Relaxed surfaces of MgTi2O5 (Cmcm)

Miller indices refer to the conventional cell with roughly a = 3.7 Å, b = 9.7 Å, c = 10.0 Å. A slab's termination, or an adsorbate's site, needn't be the most stable one. Unless it was free, the lattice is the bulk crystal's, which may come from another functional.

A (023) slab (8 Mg, 40 O and 16 Ti atoms), relaxed in RPBE:
64
Lattice="3.7711 0 0 1.8856 18.043 0 0 0 25.5374" pbc="T T F"
O 3.771 2.65 7.248
O 3.771 5.665 7.785
O 1.886 8.555 7.757
O 1.886 0.377 7.965
Mg 1.886 6.545 8.056
Ti 3.771 1.052 8.238
O 1.886 12.237 8.186
Ti 3.771 3.969 8.53
Ti 1.886 10.043 8.619
Ti 3.771 12.744 8.695
O 3.771 14.5 8.711
O 3.771 10.533 8.782
Mg 3.771 16.552 8.972
O 1.886 4.212 9.098
O 1.886 17.107 9.502
O 3.771 2.057 9.675
O 1.886 6.746 10.121
O 1.886 9.69 10.546
O 3.771 12.537 10.593
O 3.771 4.547 10.866
Ti 1.886 5.011 10.996
Mg 3.771 10.456 11.012
O 3.771 16.234 11.203
Ti 1.886 16.834 11.394
Ti 3.771 14.181 11.491
O 1.886 14.558 11.507
Mg 3.771 2.452 11.614
Ti 1.886 7.865 11.593
O 3.771 8.31 11.892
O 3.771 0.467 12.049
O 1.886 3.128 12.225
O 1.886 6.144 12.513
O 3.771 10.787 13.024
O 3.771 13.804 13.313
O 1.886 16.464 13.489
O 1.886 8.621 13.645
Ti 3.771 9.066 13.944
Mg 1.886 14.479 13.923
O 3.771 2.373 14.031
Ti 1.886 2.751 14.046
Ti 3.771 0.097 14.144
O 1.886 0.697 14.335
Mg 1.886 6.475 14.525
Ti 3.771 11.921 14.541
O 1.886 12.384 14.671
O 1.886 4.394 14.945
O 3.771 7.242 14.991
O 3.771 10.186 15.417
O 1.886 14.874 15.862
O 1.886 17.867 16.036
O 3.771 12.719 16.439
Mg 1.886 0.379 16.566
O 1.886 2.431 16.827
Ti 1.886 4.187 16.842
O 1.886 6.398 16.755
Ti 3.771 6.888 16.919
Ti 1.886 12.962 17.008
Ti 1.886 15.88 17.3
O 3.771 4.695 17.351
Mg 3.771 10.386 17.481
O 3.771 16.554 17.572
O 3.771 8.376 17.781
O 1.886 11.266 17.752
O 1.886 14.282 18.289

A (023) slab with H added as an adsorbate (1 H, 16 Mg, 80 O and 32 Ti atoms, net moment 0.3 μB), relaxed in RPBE with the first 64 atoms held:
129
Lattice="7.5423 0 0 1.8856 18.043 0 0 0 25.5374" pbc="T T F"
O 3.771 2.65 5.998
O 7.542 2.65 5.998
O 3.771 5.665 6.535
O 7.542 5.665 6.535
O 1.886 8.555 6.507
O 5.657 8.555 6.507
O 1.886 0.377 6.715
O 5.657 0.377 6.715
Mg 1.886 6.545 6.806
Mg 5.657 6.545 6.806
O 1.886 12.237 6.936
O 5.657 12.237 6.936
Ti 3.771 1.052 6.988
Ti 7.542 1.052 6.988
Ti 3.771 3.969 7.28
Ti 7.542 3.969 7.28
Ti 1.886 10.043 7.369
Ti 5.657 10.043 7.369
Ti 3.771 12.744 7.445
Ti 7.542 12.744 7.445
O 3.771 10.533 7.532
O 7.542 10.533 7.532
O 3.771 14.5 7.461
O 7.542 14.5 7.461
Mg 3.771 16.552 7.722
Mg 7.542 16.552 7.722
O 1.886 4.212 7.848
O 5.657 4.212 7.848
O 1.886 17.107 8.252
O 5.657 17.107 8.252
O 3.771 2.057 8.425
O 7.542 2.057 8.425
O 1.886 6.746 8.871
O 5.657 6.746 8.871
O 1.886 9.69 9.296
O 5.657 9.69 9.296
O 3.771 12.537 9.343
O 7.542 12.537 9.343
O 3.771 4.547 9.616
O 7.542 4.547 9.616
Ti 1.886 5.011 9.746
Ti 5.657 5.011 9.746
Mg 3.771 10.456 9.762
Mg 7.542 10.456 9.762
O 3.771 16.234 9.953
O 7.542 16.234 9.953
Ti 1.886 16.834 10.144
Ti 5.657 16.834 10.144
Ti 3.771 14.181 10.241
Ti 7.542 14.181 10.241
Ti 1.886 7.865 10.343
Ti 5.657 7.865 10.343
O 1.886 14.558 10.257
O 5.657 14.558 10.257
Mg 3.771 2.452 10.364
Mg 7.542 2.452 10.364
O 3.771 8.31 10.642
O 7.542 8.31 10.642
O 3.771 0.467 10.799
O 7.542 0.467 10.799
O 1.886 3.128 10.975
O 5.657 3.128 10.975
O 1.886 6.144 11.263
O 5.657 6.144 11.263
O 3.785 10.812 11.775
O 7.529 10.812 11.775
O 3.781 13.8 12.072
O 7.532 13.8 12.073
O 1.886 16.468 12.243
O 5.656 16.465 12.244
O 1.886 8.609 12.414
O 5.657 8.608 12.429
Mg 1.886 14.465 12.613
Ti 3.769 9.043 12.683
Ti 7.544 9.043 12.683
Mg 5.656 14.47 12.665
O 3.771 2.352 12.79
O 7.543 2.354 12.785
Ti 1.887 2.756 12.79
Ti 5.656 2.754 12.79
Ti 3.771 0.098 12.886
Ti 7.543 0.108 12.864
O 1.88 0.681 13.099
O 5.663 0.679 13.098
Mg 1.886 6.473 13.263
Mg 5.657 6.476 13.264
Ti 3.768 11.906 13.271
Ti 7.545 11.906 13.271
O 1.886 12.43 13.458
O 5.657 12.403 13.541
O 1.886 4.391 13.699
O 5.657 4.389 13.695
O 3.768 7.216 13.757
O 7.545 7.216 13.757
O 3.739 10.185 14.164
O 7.575 10.186 14.165
O 1.886 14.891 14.585
O 5.655 14.894 14.61
O 1.887 17.83 14.81
O 5.657 17.85 14.798
Mg 1.894 0.409 15.299
Mg 5.649 0.408 15.298
O 3.72 12.694 15.306
O 7.594 12.697 15.304
O 1.886 6.381 15.538
O 5.657 6.373 15.521
O 1.883 2.428 15.59
O 5.66 2.426 15.586
Ti 1.886 4.188 15.595
Ti 5.657 4.186 15.591
Ti 1.886 13.212 15.611
Ti 3.773 6.871 15.668
Ti 7.541 6.87 15.668
Ti 5.657 12.954 15.757
Ti 5.656 15.9 16.038
Ti 1.885 16.023 16.009
O 3.772 4.679 16.105
O 7.542 4.681 16.106
Mg 3.833 10.342 16.182
Mg 7.482 10.338 16.184
O 3.753 16.587 16.335
O 7.562 16.587 16.334
O 3.794 8.361 16.538
O 7.52 8.359 16.54
O 5.658 11.259 16.513
O 1.884 11.132 16.727
O 5.657 14.304 17.029
O 1.886 14.379 16.988
H 1.885 11.343 17.676

A (023) slab with H added as an adsorbate (1 H, 16 Mg, 80 O and 32 Ti atoms, net moment 0.3 μB), relaxed in RPBE with the first 64 atoms held:
129
Lattice="7.5423 0 0 1.8856 18.043 0 0 0 25.5374" pbc="T T F"
O 3.771 2.65 5.998
O 7.542 2.65 5.998
O 3.771 5.665 6.535
O 7.542 5.665 6.535
O 1.886 8.555 6.507
O 5.657 8.555 6.507
O 1.886 0.377 6.715
O 5.657 0.377 6.715
Mg 1.886 6.545 6.806
Mg 5.657 6.545 6.806
O 1.886 12.237 6.936
O 5.657 12.237 6.936
Ti 3.771 1.052 6.988
Ti 7.542 1.052 6.988
Ti 3.771 3.969 7.28
Ti 7.542 3.969 7.28
Ti 1.886 10.043 7.369
Ti 5.657 10.043 7.369
Ti 3.771 12.744 7.445
Ti 7.542 12.744 7.445
O 3.771 10.533 7.532
O 7.542 10.533 7.532
O 3.771 14.5 7.461
O 7.542 14.5 7.461
Mg 3.771 16.552 7.722
Mg 7.542 16.552 7.722
O 1.886 4.212 7.848
O 5.657 4.212 7.848
O 1.886 17.107 8.252
O 5.657 17.107 8.252
O 3.771 2.057 8.425
O 7.542 2.057 8.425
O 1.886 6.746 8.871
O 5.657 6.746 8.871
O 1.886 9.69 9.296
O 5.657 9.69 9.296
O 3.771 12.537 9.343
O 7.542 12.537 9.343
O 3.771 4.547 9.616
O 7.542 4.547 9.616
Ti 1.886 5.011 9.746
Ti 5.657 5.011 9.746
Mg 3.771 10.456 9.762
Mg 7.542 10.456 9.762
O 3.771 16.234 9.953
O 7.542 16.234 9.953
Ti 1.886 16.834 10.144
Ti 5.657 16.834 10.144
Ti 3.771 14.181 10.241
Ti 7.542 14.181 10.241
Ti 1.886 7.865 10.343
Ti 5.657 7.865 10.343
O 1.886 14.558 10.257
O 5.657 14.558 10.257
Mg 3.771 2.452 10.364
Mg 7.542 2.452 10.364
O 3.771 8.31 10.642
O 7.542 8.31 10.642
O 3.771 0.467 10.799
O 7.542 0.467 10.799
O 1.886 3.128 10.975
O 5.657 3.128 10.975
O 1.886 6.144 11.263
O 5.657 6.144 11.263
O 3.77 10.798 11.771
O 7.544 10.787 11.776
O 3.772 13.795 12.075
O 7.544 13.799 12.072
O 1.884 16.469 12.248
O 5.657 16.467 12.249
O 1.897 8.575 12.471
O 5.644 8.573 12.468
Ti 3.771 9.135 12.648
Ti 7.543 9.094 12.688
Mg 1.886 14.477 12.676
Mg 5.659 14.475 12.677
O 3.771 2.41 12.803
O 7.54 2.381 12.79
Ti 1.883 2.754 12.784
Ti 5.657 2.762 12.788
Ti 3.771 0.1 12.889
Ti 7.541 0.105 12.888
O 1.888 0.713 13.08
O 5.652 0.714 13.081
Mg 1.858 6.471 13.243
Mg 5.678 6.482 13.238
Ti 7.546 11.941 13.291
Ti 3.775 11.959 13.314
O 1.888 12.4 13.47
O 5.66 12.404 13.469
O 1.833 4.403 13.735
O 5.696 4.416 13.74
O 7.539 7.181 13.844
O 3.768 7.036 13.861
O 3.785 10.185 14.17
O 7.541 10.199 14.17
O 1.898 14.888 14.621
O 5.65 14.886 14.622
O 1.886 17.879 14.783
O 5.655 17.875 14.785
O 3.775 12.711 15.236
O 7.547 12.74 15.231
Mg 1.885 0.379 15.322
Mg 5.655 0.373 15.315
O 1.878 2.418 15.645
O 5.649 2.414 15.628
Ti 1.829 4.165 15.601
Ti 5.686 4.155 15.606
O 1.875 6.37 15.728
Ti 3.771 6.716 15.674
Ti 7.548 6.92 15.737
O 5.64 6.478 15.767
Ti 1.879 12.989 15.771
Ti 5.672 12.987 15.768
O 3.774 4.716 16.049
O 7.517 4.655 16.115
Ti 1.889 15.898 16.055
Ti 5.656 15.897 16.056
Mg 3.781 10.523 16.184
Mg 7.549 10.452 16.211
O 3.772 16.572 16.334
O 7.542 16.57 16.326
O 1.887 11.293 16.533
O 5.667 11.282 16.522
O 7.651 8.438 16.562
O 3.528 8.434 16.653
H 2.621 8.412 17.015
O 1.884 14.313 17.053
O 5.663 14.308 17.051
